Relaxed point defects in Ca4Bi2O (I4/mmm)

Each is one defect in a periodic cell, named by the atoms that it adds and removes. Nearby atoms may have rearranged, and its site needn't be the most stable one. Unless it was free, the lattice is the bulk crystal's, which may come from another functional.

La in place of one Ca atom (Bi14Ca27LaO7, atomic moments summing to 0.3 μB), relaxed in r2SCAN+rVV10:
49
Lattice="9.4293 -4.7146 0 2.3573 7.072 -8.2161 2.3573 7.072 8.2161" pbc="T T T"
O 2.361 7.071 -7.993
Bi 4.736 4.677 -5.908
Bi 9.422 4.755 -5.912
Ca 7.098 2.352 -5.564
La 11.78 2.357 -5.553
Ca 7.052 7.081 -5.56
Ca 9.417 -0.01 -2.671
Ca 4.734 4.702 -2.675
Ca 9.423 4.728 -2.678
Ca 4.744 9.434 -2.674
Bi 2.346 2.336 -2.317
Bi 7.073 2.351 -2.334
Bi 2.36 7.076 -2.299
Bi 7.079 7.079 -2.332
Bi 11.803 7.093 -2.313
O 9.43 -0.007 -0.064
O 4.719 4.713 -0.068
O 4.722 9.431 -0.06
Ca 9.428 -2.337 -0.025
Ca 2.385 0.003 -0.013
O 4.715 0.001 0.022
Ca 7.068 0.006 -0.009
Ca 4.729 2.361 -0.015
Ca 9.424 2.353 -0.016
Ca 2.364 4.715 -0.018
Ca 7.076 4.714 -0.023
O 9.433 4.713 -0.048
Ca 11.788 4.713 -0.016
Ca 4.728 7.072 -0.019
Ca 9.424 7.069 -0.014
Ca 7.084 9.422 -0.009
O 9.439 9.43 0.031
Ca 11.768 9.429 -0.014
Ca 4.722 11.763 -0.025
Bi 2.389 2.391 2.301
Bi 7.084 2.365 2.29
Bi 11.767 7.035 2.305
Bi 2.36 7.07 2.257
Bi 7.065 7.065 2.29
Ca 9.429 -0.012 2.686
Ca 4.724 4.723 2.676
Ca 9.421 4.711 2.664
Ca 4.719 9.442 2.682
Ca 2.364 7.068 5.392
Ca 7.073 2.349 5.49
Ca 7.091 7.075 5.491
Bi 4.718 4.731 5.9
Bi 9.435 4.696 5.898
Ca 7.076 4.715 8.207

La in place of one Ca atom (Bi14Ca27LaO7, charge +1), relaxed in r2SCAN+rVV10:
49
Lattice="9.4293 -4.7146 0 2.3573 7.072 -8.2161 2.3573 7.072 8.2161" pbc="T T T"
O 2.36 7.069 -7.96
Bi 4.723 4.705 -5.892
Bi 9.421 4.73 -5.897
Ca 7.069 2.347 -5.542
La 11.784 2.356 -5.538
Ca 7.073 7.087 -5.543
Ca 9.413 -0.011 -2.666
Ca 4.734 4.697 -2.659
Ca 9.418 4.731 -2.662
Ca 4.744 9.436 -2.669
Bi 2.346 2.341 -2.314
Bi 7.077 2.349 -2.32
Bi 2.364 7.072 -2.286
Bi 7.078 7.074 -2.32
Bi 11.807 7.084 -2.311
Ca 9.428 -2.335 -0.025
Ca 2.386 0.002 -0.027
O 4.715 -0.001 0.028
Ca 7.067 0.005 -0.005
O 9.428 -0.005 -0.026
Ca 4.724 2.359 -0.006
Ca 9.422 2.356 -0.006
Ca 2.362 4.714 -0.006
O 4.715 4.712 -0.029
Ca 7.074 4.715 -0.009
O 9.433 4.716 -0.022
Ca 11.787 4.715 -0.005
Ca 4.725 7.071 -0.006
Ca 9.423 7.071 -0.006
O 4.72 9.432 -0.024
Ca 7.082 9.425 -0.005
O 9.435 9.432 0.03
Ca 11.762 9.426 -0.027
Ca 4.721 11.762 -0.025
Bi 2.365 2.374 2.313
Bi 7.069 2.361 2.301
Bi 11.782 2.358 2.268
Bi 7.071 7.073 2.302
Bi 11.776 7.058 2.316
Ca 9.421 0.018 2.687
Ca 4.727 4.725 2.678
Ca 9.414 4.709 2.675
Ca 4.718 9.414 2.686
Ca 2.362 7.071 5.383
Ca 7.068 2.351 5.5
Ca 7.091 7.075 5.501
Bi 4.713 4.732 5.903
Bi 9.44 4.693 5.904
Ca 7.075 4.714 8.209

La in place of one Ca atom (Bi14Ca27LaO7, charge -1, atomic moments summing to 0.7 μB), relaxed in r2SCAN+rVV10:
49
Lattice="9.4293 -4.7146 0 2.3573 7.072 -8.2161 2.3573 7.072 8.2161" pbc="T T T"
Bi 4.738 4.701 -5.903
Bi 9.417 4.732 -5.905
Ca 7.097 2.35 -5.553
Ca 7.047 7.082 -5.55
La 2.358 7.066 -5.483
Ca 9.475 0.046 -2.753
Ca 4.673 9.379 -2.767
Ca 4.727 4.724 -2.656
Ca 9.43 4.709 -2.655
Bi 7.079 2.348 -2.32
Bi 2.366 2.37 -2.334
Bi 7.068 7.08 -2.321
Bi 11.786 7.054 -2.328
Bi 11.785 2.357 -2.24
O 4.721 4.722 -0.059
O 9.427 4.707 -0.052
Ca 9.443 -2.346 -0.032
Ca 2.364 0.02 -0.02
O 4.716 0.003 0.008
Ca 7.076 0 0.003
Ca 9.424 2.347 0.025
Ca 4.728 2.367 -0.015
Ca 2.358 4.719 0.012
Ca 7.074 4.717 -0.003
Ca 11.788 4.709 0.016
Ca 4.719 7.081 0.024
Ca 9.426 7.065 -0.012
Ca 7.069 9.425 0.002
O 9.432 9.424 0.008
Ca 11.79 9.413 -0.016
Ca 4.704 11.777 -0.022
O 9.428 -0.007 0.084
O 4.72 9.436 0.104
Bi 2.402 2.387 2.285
Bi 7.07 2.37 2.312
Bi 11.785 2.356 2.331
Bi 11.745 7.044 2.291
Bi 7.075 7.063 2.312
Ca 4.711 9.456 2.647
Ca 9.431 -0.026 2.655
Ca 4.713 4.72 2.71
Ca 9.429 4.714 2.707
Ca 7.08 2.349 5.523
Ca 2.361 7.068 5.547
Ca 7.078 7.073 5.52
Bi 4.715 4.697 5.913
Bi 9.433 4.728 5.908
O 2.362 7.074 8.116
Ca 7.072 4.712 8.212

La in place of one Ca atom (Bi14Ca27LaO7, charge -3, atomic moments summing to 0.7 μB), loosely relaxed in r2SCAN+rVV10:
49
Lattice="9.4293 -4.7146 0 2.3573 7.072 -8.2161 2.3573 7.072 8.2161" pbc="T T T"
Bi 4.776 4.677 -5.954
Bi 9.378 4.746 -5.95
Ca 7.104 2.361 -5.529
Ca 7.033 7.066 -5.525
La 11.786 2.362 -5.443
Ca 9.509 0.073 -2.792
Ca 9.504 4.637 -2.78
Ca 4.657 4.795 -2.789
Ca 4.649 9.353 -2.794
Bi 2.371 2.399 -2.329
Bi 7.075 2.381 -2.297
Bi 11.771 7.035 -2.324
Bi 7.058 7.053 -2.301
Bi 11.779 2.355 -2.163
O 4.71 0.006 -0.068
O 9.435 9.418 -0.076
Ca 9.428 -2.357 -0.029
Ca 2.351 0.004 -0.025
Ca 7.075 0.002 -0.005
Ca 4.729 2.374 -0.011
Ca 7.075 4.718 0.017
Ca 11.784 4.711 0.047
Ca 9.425 7.058 -0.014
Ca 7.069 9.423 -0.01
Ca 11.8 9.428 -0.025
Ca 4.719 11.79 -0.026
Ca 9.423 2.351 0.069
Ca 2.363 4.718 0.052
O 4.728 4.722 0.131
O 9.423 4.708 0.126
Ca 4.722 7.078 0.064
O 4.718 9.438 0.144
O 9.429 -0.011 0.153
Bi 7.067 2.34 2.33
Bi 2.418 2.364 2.272
Bi 7.092 7.086 2.328
Bi 11.746 7.063 2.274
Bi 2.366 7.072 2.36
Ca 9.424 -0.053 2.65
Ca 4.716 9.479 2.646
Ca 4.718 4.709 2.661
Ca 9.425 4.724 2.661
Ca 7.084 2.34 5.542
Ca 7.07 7.081 5.541
Ca 2.364 7.07 5.557
Bi 4.7 4.681 5.879
Bi 9.437 4.754 5.879
O 2.361 7.076 7.985
Ca 7.072 4.71 8.169

La in place of one Ca atom (Bi14Ca27LaO7, charge -2, atomic moments summing to 1 μB), loosely relaxed in r2SCAN+rVV10:
49
Lattice="9.4293 -4.7146 0 2.3573 7.072 -8.2161 2.3573 7.072 8.2161" pbc="T T T"
Bi 4.773 4.675 -5.964
Bi 9.373 4.745 -5.957
Ca 7.101 2.361 -5.519
Ca 7.036 7.07 -5.515
La 2.367 7.075 -5.442
Ca 9.51 0.079 -2.793
Ca 9.505 4.628 -2.799
Ca 4.654 4.798 -2.801
Ca 4.646 9.348 -2.793
Bi 2.379 2.408 -2.326
Bi 7.088 2.392 -2.295
Bi 7.059 7.042 -2.298
Bi 11.772 7.024 -2.326
Bi 11.784 2.356 -2.166
O 4.712 0.009 -0.086
O 9.434 9.417 -0.089
Ca 9.428 -2.357 -0.034
Ca 2.351 0.005 -0.035
Ca 7.076 0.004 -0.014
Ca 4.729 2.376 -0.012
Ca 7.074 4.718 0.027
Ca 9.424 7.056 -0.013
Ca 7.068 9.421 -0.018
Ca 11.8 9.425 -0.032
Ca 4.718 11.788 -0.032
Ca 9.422 2.352 0.075
Ca 2.364 4.718 0.057
Ca 11.782 4.711 0.053
Ca 4.724 7.076 0.071
O 9.428 -0.01 0.161
O 4.728 4.72 0.167
O 9.42 4.707 0.168
O 4.717 9.436 0.154
Bi 7.058 2.332 2.334
Bi 2.409 2.362 2.274
Bi 7.09 7.093 2.335
Bi 11.746 7.069 2.277
Bi 2.36 7.073 2.36
Ca 9.423 -0.05 2.648
Ca 4.719 9.48 2.647
Ca 4.722 4.708 2.652
Ca 9.421 4.725 2.651
Ca 7.081 2.336 5.546
Ca 7.071 7.086 5.545
Ca 2.363 7.071 5.554
Bi 4.699 4.682 5.872
Bi 9.446 4.749 5.872
O 2.361 7.075 7.98
Ca 7.072 4.712 8.155

La in place of one Ca atom (Bi14Ca27LaO7, charge +1), relaxed in HSE06:
49
Lattice="9.4293 -4.7146 0 2.3573 7.072 -8.2161 2.3573 7.072 8.2161" pbc="T T T"
O 2.361 7.07 -7.951
Bi 4.721 4.711 -5.899
Bi 9.417 4.731 -5.905
Ca 7.072 2.346 -5.534
La 11.781 2.357 -5.54
Ca 7.076 7.081 -5.534
Ca 9.415 -0.012 -2.674
Ca 4.74 4.694 -2.666
Ca 9.412 4.736 -2.669
Ca 4.737 9.443 -2.677
Bi 2.35 2.331 -2.306
Bi 7.08 2.343 -2.317
Bi 2.367 7.065 -2.288
Bi 7.081 7.073 -2.317
Bi 11.81 7.084 -2.305
Ca 9.429 -2.335 -0.024
Ca 2.387 0 -0.026
O 4.716 -0.002 0.033
Ca 7.066 0.004 -0.006
O 9.428 -0.005 -0.028
Ca 4.723 2.357 -0.008
Ca 9.424 2.358 -0.008
Ca 2.36 4.713 -0.009
O 4.712 4.711 -0.031
Ca 7.074 4.715 -0.008
O 9.436 4.718 -0.025
Ca 11.788 4.716 -0.008
Ca 4.725 7.072 -0.01
Ca 9.424 7.072 -0.006
O 4.72 9.434 -0.026
Ca 7.082 9.425 -0.006
O 9.433 9.43 0.034
Ca 11.761 9.427 -0.023
Ca 4.72 11.763 -0.027
Bi 2.36 2.376 2.309
Bi 7.067 2.364 2.299
Bi 11.782 2.363 2.261
Bi 7.066 7.08 2.299
Bi 11.771 7.067 2.311
Ca 9.423 0.007 2.696
Ca 4.729 4.716 2.688
Ca 9.413 4.711 2.685
Ca 4.719 9.42 2.694
Ca 2.362 7.073 5.375
Ca 7.067 2.358 5.493
Ca 7.086 7.073 5.494
Bi 4.721 4.728 5.912
Bi 9.442 4.688 5.909
Ca 7.077 4.713 8.213

La in place of one Ca atom (Bi14Ca27LaO7, atomic moments summing to 0.3 μB), relaxed in HSE06:
49
Lattice="9.4293 -4.7146 0 2.3573 7.072 -8.2161 2.3573 7.072 8.2161" pbc="T T T"
O 2.362 7.074 -7.99
Bi 4.734 4.682 -5.916
Bi 9.419 4.751 -5.919
Ca 7.1 2.352 -5.553
La 11.782 2.361 -5.548
Ca 7.053 7.072 -5.548
Ca 9.42 -0.009 -2.684
Ca 4.738 4.702 -2.682
Ca 9.422 4.729 -2.688
Ca 4.733 9.439 -2.686
Bi 2.351 2.328 -2.313
Bi 7.074 2.346 -2.33
Bi 2.361 7.068 -2.291
Bi 7.085 7.077 -2.329
Bi 11.808 7.091 -2.309
O 9.431 -0.004 -0.071
O 4.716 4.714 -0.068
O 9.436 4.715 -0.051
O 4.721 9.433 -0.066
Ca 9.43 -2.334 -0.028
Ca 2.385 0.002 -0.014
O 4.715 0.002 0.023
Ca 7.068 0.005 -0.009
Ca 4.728 2.361 -0.017
Ca 9.426 2.355 -0.018
Ca 2.363 4.713 -0.019
Ca 7.076 4.714 -0.02
Ca 11.789 4.714 -0.017
Ca 4.727 7.073 -0.02
Ca 9.426 7.069 -0.014
Ca 7.084 9.423 -0.009
O 9.437 9.427 0.031
Ca 11.769 9.429 -0.011
Ca 4.721 11.765 -0.024
Bi 2.386 2.389 2.294
Bi 7.081 2.367 2.287
Bi 11.763 7.045 2.297
Bi 2.358 7.074 2.256
Bi 7.061 7.072 2.287
Ca 9.427 -0.022 2.697
Ca 4.723 4.714 2.689
Ca 9.425 4.712 2.677
Ca 4.72 9.447 2.691
Ca 2.364 7.07 5.386
Ca 7.073 2.355 5.482
Ca 7.086 7.073 5.484
Bi 4.723 4.729 5.909
Bi 9.438 4.691 5.902
Ca 7.077 4.713 8.211

La in place of one Ca atom (Bi14Ca27LaO7, charge -1, atomic moments summing to 0.7 μB), relaxed in HSE06:
49
Lattice="9.4293 -4.7146 0 2.3573 7.072 -8.2161 2.3573 7.072 8.2161" pbc="T T T"
Bi 4.74 4.707 -5.918
Bi 9.414 4.726 -5.917
Ca 7.101 2.352 -5.544
La 11.784 2.358 -5.47
Ca 7.044 7.077 -5.54
Ca 9.475 0.04 -2.767
Ca 4.67 9.385 -2.784
Ca 4.723 4.73 -2.671
Ca 9.438 4.708 -2.671
Bi 7.082 2.34 -2.315
Bi 2.369 2.363 -2.33
Bi 7.071 7.081 -2.317
Bi 11.789 7.054 -2.322
Bi 2.357 7.066 -2.23
O 4.719 4.723 -0.06
O 9.429 4.709 -0.053
Ca 9.443 -2.346 -0.03
Ca 2.365 0.017 -0.026
O 4.718 0.005 0.004
Ca 7.076 -0.002 0.007
Ca 9.426 2.348 0.029
Ca 4.728 2.368 -0.019
Ca 2.356 4.717 0.013
Ca 7.074 4.717 -0.007
Ca 11.789 4.71 0.018
Ca 4.716 7.081 0.028
Ca 9.426 7.066 -0.014
Ca 7.068 9.425 0.003
O 9.43 9.423 0.004
Ca 11.79 9.418 -0.019
Ca 4.705 11.776 -0.022
O 9.427 -0.007 0.098
O 4.718 9.434 0.117
Bi 2.401 2.381 2.274
Bi 7.069 2.374 2.308
Bi 11.781 2.361 2.33
Bi 7.071 7.068 2.309
Bi 11.741 7.06 2.28
Ca 9.43 -0.04 2.669
Ca 4.709 4.71 2.722
Ca 9.433 4.719 2.719
Ca 4.713 9.464 2.66
Ca 7.077 2.354 5.515
Ca 2.361 7.069 5.546
Ca 7.079 7.072 5.512
Bi 4.718 4.69 5.921
Bi 9.435 4.727 5.915
O 2.363 7.074 8.113
Ca 7.073 4.712 8.212

La in place of one Ca atom (Bi14Ca27LaO7, charge -3, atomic moments summing to 0.7 μB), relaxed in HSE06:
49
Lattice="9.4293 -4.7146 0 2.3573 7.072 -8.2161 2.3573 7.072 8.2161" pbc="T T T"
Bi 4.766 4.687 -5.961
Bi 9.383 4.734 -5.956
Ca 7.11 2.369 -5.507
Ca 7.03 7.059 -5.501
La 2.368 7.068 -5.443
Ca 9.515 0.082 -2.804
Ca 9.504 4.627 -2.802
Ca 4.654 4.799 -2.807
Ca 4.646 9.344 -2.803
Bi 2.377 2.404 -2.33
Bi 7.082 2.392 -2.294
Bi 7.056 7.047 -2.294
Bi 11.768 7.029 -2.331
Bi 11.781 2.358 -2.166
O 4.713 0.01 -0.096
O 9.435 9.418 -0.098
Ca 9.429 -2.357 -0.029
Ca 2.353 0.003 -0.035
Ca 7.078 0.004 -0.008
Ca 4.726 2.377 -0.014
Ca 7.074 4.718 0.022
Ca 9.427 7.057 -0.015
Ca 7.066 9.422 -0.013
Ca 11.799 9.427 -0.035
Ca 4.716 11.786 -0.029
Ca 9.426 2.352 0.072
Ca 2.364 4.72 0.056
Ca 11.782 4.709 0.051
Ca 4.719 7.077 0.069
O 9.432 -0.011 0.163
O 4.728 4.723 0.162
O 9.421 4.707 0.155
O 4.714 9.438 0.156
Bi 7.065 2.336 2.331
Bi 2.408 2.351 2.273
Bi 7.089 7.089 2.332
Bi 11.751 7.074 2.272
Bi 2.363 7.072 2.37
Ca 9.42 -0.062 2.662
Ca 4.715 4.706 2.671
Ca 9.426 4.729 2.668
Ca 4.72 9.491 2.658
Ca 7.077 2.334 5.54
Ca 7.077 7.087 5.539
Ca 2.363 7.069 5.554
Bi 4.698 4.68 5.871
Bi 9.442 4.754 5.87
O 2.36 7.073 7.971
Ca 7.073 4.712 8.163

La in place of one Ca atom (Bi14Ca27LaO7, charge -2, atomic moments summing to 1 μB), relaxed in HSE06:
49
Lattice="9.4293 -4.7146 0 2.3573 7.072 -8.2161 2.3573 7.072 8.2161" pbc="T T T"
Bi 4.763 4.692 -5.961
Bi 9.378 4.736 -5.96
Ca 7.103 2.368 -5.499
Ca 7.035 7.063 -5.495
La 2.367 7.065 -5.449
Ca 9.513 0.086 -2.8
Ca 9.504 4.624 -2.806
Ca 4.655 4.799 -2.812
Ca 4.646 9.342 -2.801
Bi 2.381 2.409 -2.331
Bi 7.087 2.394 -2.291
Bi 7.057 7.041 -2.293
Bi 11.77 7.024 -2.333
Bi 2.356 7.071 -2.161
O 4.713 0.01 -0.109
O 9.435 9.418 -0.109
Ca 9.43 -2.356 -0.034
Ca 2.352 0.004 -0.04
Ca 7.078 0.005 -0.014
Ca 4.726 2.377 -0.014
Ca 7.074 4.718 0.028
Ca 9.427 7.056 -0.015
Ca 7.066 9.422 -0.016
Ca 11.799 9.426 -0.038
Ca 4.716 11.786 -0.031
Ca 9.425 2.352 0.074
Ca 2.366 4.722 0.056
Ca 11.781 4.708 0.052
Ca 4.72 7.077 0.071
O 9.433 -0.011 0.168
O 4.73 4.723 0.18
O 9.419 4.707 0.178
O 4.714 9.438 0.161
Bi 7.058 2.333 2.336
Bi 2.403 2.352 2.273
Bi 7.089 7.092 2.338
Bi 11.752 7.078 2.274
Bi 2.36 7.073 2.371
Ca 9.418 -0.054 2.66
Ca 4.717 4.708 2.666
Ca 9.424 4.728 2.664
Ca 4.722 9.483 2.657
Ca 7.076 2.332 5.542
Ca 2.363 7.069 5.549
Ca 7.079 7.09 5.543
Bi 4.699 4.679 5.866
Bi 9.446 4.751 5.865
O 2.36 7.073 7.965
Ca 7.072 4.713 8.157
